Relaxed surfaces of In2AsTe2Li (P-4m2)

Miller indices refer to the conventional cell with roughly a = 4.4 Å, c = 19.2 Å. A slab's termination, or an adsorbate's site, needn't be the most stable one. Unless it was free, the lattice is the bulk crystal's, which may come from another functional.

A (001) slab (4 As, 8 In, 4 Li and 8 Te atoms), relaxed in r2SCAN+rVV10 with the first 14 atoms held:
24
Lattice="6.2152 0 0 0 6.2152 0 0 0 33.5298" pbc="T T F"
Te 4.661 1.554 12.208
Te 1.554 4.661 12.208
Li 0 0 13.799
Li 3.108 3.108 13.799
Te 1.554 1.554 15.39
Te 4.661 4.661 15.39
In 3.108 0 17.115
In 0 3.108 17.115
As 4.661 1.554 18.598
As 1.554 4.661 18.598
In 0 0 20.079
In 3.108 3.108 20.079
As 1.554 1.554 21.561
As 4.661 4.661 21.561
Li 0 0 7.946
Te 1.731 1.731 8.745
Te 4.484 4.484 8.745
In 3.108 0 10.479
In 0 3.108 10.479
In 3.108 0 23.05
In 0 3.108 23.05
Te 4.838 1.377 24.784
Te 1.377 4.838 24.784
Li 3.108 3.108 25.584

A (116) slab (10 As, 20 In, 10 Li and 20 Te atoms), relaxed in r2SCAN+rVV10:
60
Lattice="6.2152 0 0 0 26.7563 0 0 0 23.5811" pbc="T T F"
Te 4.707 11.459 6.773
Te 4.725 2.245 6.939
Te 4.576 6.87 7.07
Te 4.555 16.121 7.121
As 4.527 20.42 7.342
As 4.545 24.564 7.304
Li 5.965 13.754 7.399
Li 6.021 4.54 7.479
In 5.844 9.237 7.713
In 5.81 0.003 7.914
In 5.914 18.363 8.007
In 5.879 22.511 8.12
Li 3.337 11.521 9.135
Li 3.375 2.424 9.297
Te 1.633 13.681 9.331
Te 1.641 4.552 9.462
In 3.18 6.867 9.5
Te 1.725 9.291 9.515
In 3.193 15.968 9.568
In 3.211 24.6 9.591
Te 1.727 0.217 9.686
As 1.67 18.15 9.688
In 3.211 20.32 9.65
As 1.655 22.454 9.794
Te 4.697 11.477 11.575
Li 0.125 9.278 11.707
In 0.079 13.767 11.654
As 4.732 15.931 11.727
Te 4.743 2.387 11.75
In 0.092 4.716 11.791
Te 4.743 7.045 11.831
In 0.058 18.094 11.791
Li 0.125 0.154 11.874
As 4.732 20.257 11.854
In 0.079 22.422 11.927
Te 4.697 24.711 12.006
As 1.655 13.734 13.787
Te 1.727 9.215 13.895
In 3.211 15.869 13.931
As 1.67 18.039 13.894
In 3.211 11.588 13.991
In 3.193 20.22 14.013
Te 1.725 0.141 14.066
In 3.18 2.565 14.081
Te 1.641 4.88 14.119
Li 3.375 7.007 14.284
Te 1.633 22.508 14.25
Li 3.337 24.668 14.446
In 5.879 13.677 15.461
In 5.914 17.826 15.575
In 5.81 9.429 15.667
In 5.844 0.195 15.868
Li 6.021 4.891 16.102
As 4.527 15.768 16.239
Li 5.965 22.434 16.182
As 4.545 11.625 16.277
Te 4.576 2.562 16.511
Te 4.555 20.067 16.46
Te 4.725 7.187 16.642
Te 4.707 24.729 16.808

A (001) slab (4 As, 8 In, 4 Li and 8 Te atoms), relaxed in r2SCAN+rVV10:
24
Lattice="6.2152 0 0 0 6.2152 0 0 0 33.5298" pbc="T T F"
In 3.108 0 8.815
Te 4.939 1.831 8.796
Te 1.276 4.384 8.796
Li 0 0 10.462
Li 3.108 3.108 10.462
Te 1.575 1.532 12.074
Te 4.64 4.683 12.074
In 3.108 0 13.828
In 0 3.108 13.768
As 4.673 1.566 15.282
As 1.542 4.65 15.282
In 0 0 16.765
In 3.108 3.108 16.765
As 1.566 1.542 18.248
As 4.65 4.673 18.248
In 0 3.108 19.701
In 3.108 0 19.762
Te 4.683 1.575 21.456
Te 1.532 4.64 21.456
Li 0 0 23.068
Li 3.108 3.108 23.068
Te 1.831 1.276 24.734
In 0 3.108 24.715
Te 4.384 4.939 24.734

A (001) slab (8 As, 16 In, 8 Li and 16 Te atoms), relaxed in r2SCAN+rVV10 with the first 26 atoms held:
48
Lattice="6.2152 0 0 0 6.2152 0 0 0 52.7196" pbc="T T F"
In 3.108 0 17.115
In 0 3.108 17.115
As 4.661 1.554 18.598
As 1.554 4.661 18.598
In 0 0 20.079
In 3.108 3.108 20.079
As 1.554 1.554 21.561
As 4.661 4.661 21.561
In 3.108 0 23.044
In 0 3.108 23.044
Te 4.661 1.554 24.769
Te 1.554 4.661 24.769
Li 0 0 26.36
Li 3.108 3.108 26.36
Te 1.554 1.554 27.95
Te 4.661 4.661 27.95
In 3.108 0 29.674
In 0 3.108 29.674
Te 4.661 1.554 31.398
Te 1.554 4.661 31.398
Li 0 0 32.989
Li 3.108 3.108 32.989
Te 1.554 1.554 34.58
Te 4.661 4.661 34.58
In 3.108 0 36.305
In 0 3.108 36.305
Li 0 0 7.937
Te 1.731 1.731 8.742
Te 4.484 4.484 8.742
In 3.108 0 10.477
In 0 3.108 10.477
Te 4.683 1.532 12.206
Te 1.532 4.683 12.206
Li 0 0 13.83
Li 3.108 3.108 13.767
Te 1.562 1.562 15.391
Te 4.653 4.653 15.391
As 4.668 1.547 37.787
As 1.547 4.668 37.787
In 0 0 39.288
In 3.108 3.108 39.251
As 1.568 1.568 40.752
As 4.647 4.647 40.752
In 3.108 0 42.24
In 0 3.108 42.24
Te 4.838 1.377 43.975
Te 1.377 4.838 43.975
Li 3.108 3.108 44.784
